Relaxed crystal structures

ThRu4P12 (Im-3), relaxed in HSE06:
{"group": "Im-3", "cell": {"a": 8.019}, "sites": [["Th", "2a", 0, 0, 0], ["Ru", "8c", 0.25, 0.25, 0.25], ["P", "24g", 0, 0.1441, 0.3564]]}

RuP2 (Pnnm), relaxed in HSE06:
{"group": "Pnnm", "cell": {"a": 5.092, "b": 5.877, "c": 2.86}, "sites": [["Ru", "2a", 0, 0, 0], ["P", "4g", 0.1625, 0.3736, 0]]}

RuP3 (P-1), relaxed in r2SCAN:
{"group": "P-1", "cell": {"a": 5.919, "b": 6.092, "c": 7.312, "alpha": 100.26, "beta": 98.1, "gamma": 103.02}, "sites": [["Ru", "2i", 0.75, 0.0859, 0.0882], ["Ru", "2i", 0.4195, 0.5674, 0.3269], ["P", "2i", 0.1701, 0.2819, 0.0265], ["P", "2i", 0.4318, 0.9062, 0.2054], ["P", "2i", 0.7399, 0.485, 0.1811], ["P", "2i", -0.0167, 0.107, 0.3951], ["P", "2i", 0.3618, 0.2066, 0.3953], ["P", "2i", 0.0612, 0.6064, 0.4027]]}

RuP3 (P-1), relaxed in r2SCAN:
{"group": "P-1", "cell": {"a": 5.94, "b": 8.792, "c": 5.478, "alpha": 102.68, "beta": 106.28, "gamma": 108.17}, "sites": [["Ru", "2i", 0.9561, 0.1309, 0.8847], ["Ru", "2i", 0.73, 0.4141, 0.4031], ["P", "2i", 0.08, 0.1362, 0.3205], ["P", "2i", 0.9974, 0.421, 0.1395], ["P", "2i", 0.7999, 0.1794, 0.4771], ["P", "2i", 0.4028, 0.2552, 0.9512], ["P", "2i", 0.5279, 0.0456, 0.8366], ["P", "2i", 0.4111, 0.3596, 0.6072]]}

RuP3 (P-1), relaxed in r2SCAN:
{"group": "P-1", "cell": {"a": 5.845, "b": 5.875, "c": 7.926, "alpha": 96.65, "beta": 102.86, "gamma": 109.23}, "sites": [["Ru", "2i", 0.3006, 0.9495, 0.0881], ["Ru", "2i", 0.9822, 0.2421, 0.4891], ["P", "2i", 0.852, 0.7482, 0.0006], ["P", "2i", 0.7216, 0.2054, 0.2012], ["P", "2i", 0.3683, 0.6162, 0.1868], ["P", "2i", 0.7501, 0.599, 0.2281], ["P", "2i", 0.2535, 0.0685, 0.3857], ["P", "2i", 0.3413, 0.6139, 0.4607]]}

RuP3 (C2/c), relaxed in HSE06:
{"group": "C2/c", "cell": {"a": 14.321, "b": 5.817, "c": 5.786, "beta": 94.59}, "sites": [["Ru", "8f", 0.1627, 0.2395, 0.1038], ["P", "8f", 0.0128, 0.3194, 0.9509], ["P", "8f", 0.1246, 0.1499, 0.4809], ["P", "8f", 0.1937, 0.3896, 0.7374]]}

RuP3 (P-1), relaxed in HSE06:
{"group": "P-1", "cell": {"a": 5.862, "b": 8.085, "c": 5.923, "alpha": 111.69, "beta": 107.36, "gamma": 96.82}, "sites": [["Ru", "2i", 0.2773, 0.0438, 0.9105], ["Ru", "2i", 0.7726, 0.3727, 0.8028], ["P", "2i", 0.152, 0.0848, 0.2683], ["P", "2i", 0.6778, 0.2341, 0.071], ["P", "2i", 0.6821, 0.0597, 0.5069], ["P", "2i", 0.1703, 0.3189, 0.9009], ["P", "2i", 0.8071, 0.4478, 0.4761], ["P", "2i", 0.34, 0.342, 0.6245]]}

RuP (Pnma), relaxed in HSE06:
{"group": "Pnma", "cell": {"a": 5.518, "b": 3.14, "c": 6.105}, "sites": [["Ru", "4c", -0.0148, 0.25, 0.2074], ["P", "4c", 0.1866, 0.25, 0.5642]]}
